Relaxed structures: In0.25Ga0.75As/Al0.875Ga0.125As on GaAs(001)

Each layer is strained to the substrate's lattice, and an alloy is one quasirandom cell.

A superlattice of the two layers (Al21As48Ga20In7), relaxed in r2SCAN:
96
Lattice="7.9917 0 0 0 7.9917 0 0 0 34.6215" pbc="T T T"
Ga 4.046 0.003 0.733
In 7.947 0.004 0.717
Ga 4.034 3.993 0.73
Ga 7.945 3.992 0.714
As 1.988 3.994 2.045
As 2.092 0.001 2.133
As 5.993 3.987 2.229
As 5.909 0.01 2.315
In 2.006 2.022 3.708
Ga 5.976 2.016 3.724
In 2.006 5.969 3.705
Ga 5.977 5.977 3.683
As 7.9 1.998 5.232
As 4.102 5.981 5.216
As 7.879 5.992 5.197
As 4.081 2.008 5.252
Ga 4.044 4.01 6.629
Ga 7.936 4.01 6.63
Ga 4.045 7.974 6.63
Ga 7.938 7.975 6.629
As 2.006 4.08 7.958
As 1.998 7.902 7.977
As 5.991 0.001 8.113
As 5.977 3.995 8.095
In 2.021 2.007 9.507
Ga 5.978 2.011 9.511
Ga 2.019 5.977 9.485
Ga 5.982 5.981 9.504
As 7.986 5.911 10.872
As 7.887 2.085 10.97
As 4.015 5.995 10.955
As 4.106 1.992 11.051
Ga 4.047 4.016 12.417
Ga 7.932 4.023 12.411
Ga 4.06 7.967 12.43
In 7.934 7.966 12.438
As 1.991 4.002 13.718
As 2.1 7.989 13.823
As 5.989 4.023 13.937
As 5.899 7.973 14.041
In 2.012 2.031 15.385
Ga 5.969 2.026 15.397
In 2.015 5.964 15.395
Ga 5.971 5.972 15.436
As 4.083 2.019 16.937
As 7.896 2.003 16.897
As 7.905 5.991 16.915
As 4.077 5.976 16.956
Al 4.028 0.006 18.325
Al 7.956 0.005 18.307
Al 7.96 3.993 18.314
Ga 4.036 3.993 18.363
As 1.992 0.005 19.697
As 1.988 3.993 19.715
As 5.997 0.003 19.77
As 6.013 3.994 19.79
Al 1.995 1.995 21.136
Al 1.996 5.998 21.128
Al 5.996 1.994 21.183
Al 5.996 5.999 21.179
As 0.011 1.997 22.576
As 3.984 1.997 22.572
As 0.013 5.995 22.57
As 3.982 5.995 22.566
Al 0.006 3.999 23.986
Al 3.989 3.999 23.985
Al 0.006 7.989 23.985
Al 3.99 7.989 23.985
As 1.996 0 25.4
As 5.995 0.002 25.392
As 1.997 3.995 25.404
As 5.994 3.994 25.396
Al 1.993 1.995 26.813
Al 5.999 1.996 26.816
Al 1.993 5.995 26.808
Ga 5.997 5.996 26.817
As 0.004 1.995 28.236
As 3.993 1.982 28.215
As 0.007 5.996 28.238
As 3.988 6.008 28.218
Al 0.007 3.995 29.647
Ga 3.992 3.996 29.603
Al 0.007 0 29.659
Al 3.992 0.001 29.654
As 5.973 3.997 31.02
As 5.992 -0.001 31.06
As 2.022 3.998 31.052
As 2.003 7.989 31.092
Al 5.973 2.016 32.445
Al 5.974 5.975 32.447
Al 2.025 2.016 32.491
Al 2.025 5.975 32.497
As 7.971 2.093 33.818
As 7.97 5.899 33.826
As 4.025 1.998 33.92
As 4.028 5.994 33.927
